Relaxed structures: R-3 CaSnO3(0001) on P63/mmc MoSe2(0001)

1 cell of CaSnO3(0001) on 3 of MoSe2(0001), with [11-20] along [1-100]; the film is strained by +4.2% and +4.2% in the plane and −3.3% along its normal. The learned potential PET-MAD placed the film on the substrate, for up to three pairs of terminations. DFT then relaxed up to 6 Å on each side of the interface, with the rest of the substrate held and the rest of the film rigid, and the same atoms of each slab alone.

The interface (8 Ca, 12 Mo, 24 O, 24 Se and 8 Sn atoms), relaxed in r2SCAN+rVV10:
76
Lattice="0 5.733 0 -4.9649 -2.8665 0 0 0 57.6" pbc="T T F"
Se -4.96 0.955 6.983
Se -1.65 0.955 6.983
Se -3.305 3.822 6.983
Mo -4.962 -0.956 8.637
Mo -3.307 1.91 8.637
Mo -1.652 4.777 8.637
Se -4.963 0.954 10.286
Se -1.653 0.954 10.286
Se -3.308 3.821 10.286
Se -1.655 -0.956 13.571
Se -3.31 1.911 13.571
Se 0 1.911 13.571
Mo -3.31 -1.911 15.23
Mo -1.655 0.955 15.23
Mo 0 3.822 15.23
Se -1.655 -0.956 16.89
Se -3.31 1.911 16.89
Se 0 1.911 16.89
Se -3.31 -1.911 20.134
Se -1.655 0.955 20.134
Se 0 3.822 20.134
Mo -1.655 -0.956 21.793
Mo -3.31 1.911 21.793
Mo 0 1.911 21.793
Se -3.31 -1.911 23.453
Se -1.655 0.955 23.453
Se 0 3.822 23.453
Se -4.943 -0.957 26.719
Se -3.287 1.912 26.72
Se -1.635 4.778 26.719
Mo -4.943 0.956 28.371
Mo -1.633 0.955 28.378
Mo -3.288 3.823 28.379
Se -4.942 -0.965 30.032
Se -3.279 1.916 30.031
Se -1.641 4.782 30.032
Ca -4.924 0.955 32.6
O -4.881 -2.601 33.03
O -3.059 -0.168 33.03
O -1.864 2.769 33.029
Sn -1.613 0.955 33.991
Sn -3.267 3.822 34.221
O -1.771 -0.772 35.251
O -0.036 1.681 35.252
O -3.027 1.958 35.252
Ca -4.921 0.955 36.183
Ca -1.61 0.956 37.085
O -3.546 -0.045 37.96
O -4.738 2.644 37.959
O -1.507 3.135 37.958
Sn -3.264 3.822 38.873
Sn -4.918 0.956 39.301
O -4.634 -0.909 40.216
O -3.443 2.133 40.215
O -1.712 4.508 40.215
Ca -1.607 0.955 41.074
Ca -3.264 3.821 42.015
O -0.236 -0.045 42.876
O -3.162 0.268 42.874
O -1.428 2.644 42.875
Sn -4.919 0.955 43.789
Sn -1.609 0.956 44.217
O -3.367 1.642 45.131
O -0.133 2.133 45.131
O -1.324 4.824 45.132
Ca -3.262 3.821 45.99
Ca -4.919 0.954 46.911
O -4.838 -2.625 47.818
O -3.094 -0.189 47.818
O -1.857 2.814 47.817
Sn -1.608 0.955 48.85
Sn -3.263 3.823 49.081
O -4.958 -1.199 50.04
O -1.8 -0.798 50.04
O -3.03 1.999 50.041
Ca -4.917 0.956 50.53

The strained slab of R-3 CaSnO3(0001) alone (8 Ca, 24 O and 8 Sn atoms), relaxed in r2SCAN+rVV10:
40
Lattice="0 5.733 0 -4.9649 -2.8665 0 0 0 32" pbc="T T F"
Ca -4.907 0.955 7.062
O -4.867 -2.612 7.491
O -3.052 -0.162 7.49
O -1.837 2.774 7.491
Sn -1.597 0.955 8.452
Sn -3.252 3.822 8.678
O -1.759 -0.772 9.711
O -0.02 1.679 9.711
O -3.012 1.96 9.712
Ca -4.907 0.956 10.645
Ca -1.597 0.957 11.545
O -3.534 -0.044 12.414
O -4.726 2.645 12.414
O -1.495 3.136 12.412
Sn -3.252 3.823 13.327
Sn -4.906 0.957 13.756
O -4.622 -0.908 14.671
O -3.431 2.135 14.67
O -1.699 4.51 14.669
Ca -1.595 0.956 15.529
Ca -3.252 3.822 16.47
O -0.224 -0.044 17.33
O -3.15 0.27 17.328
O -1.416 2.645 17.329
Sn -4.907 0.957 18.243
Sn -1.597 0.957 18.672
O -3.354 1.643 19.585
O -0.121 2.135 19.586
O -1.312 4.825 19.587
Ca -3.25 3.823 20.445
Ca -4.907 0.955 21.366
O -4.826 -2.624 22.273
O -3.082 -0.188 22.272
O -1.845 2.815 22.272
Sn -1.596 0.957 23.305
Sn -3.251 3.824 23.536
O -4.946 -1.198 24.495
O -1.788 -0.797 24.495
O -3.018 2.001 24.496
Ca -4.904 0.958 24.985
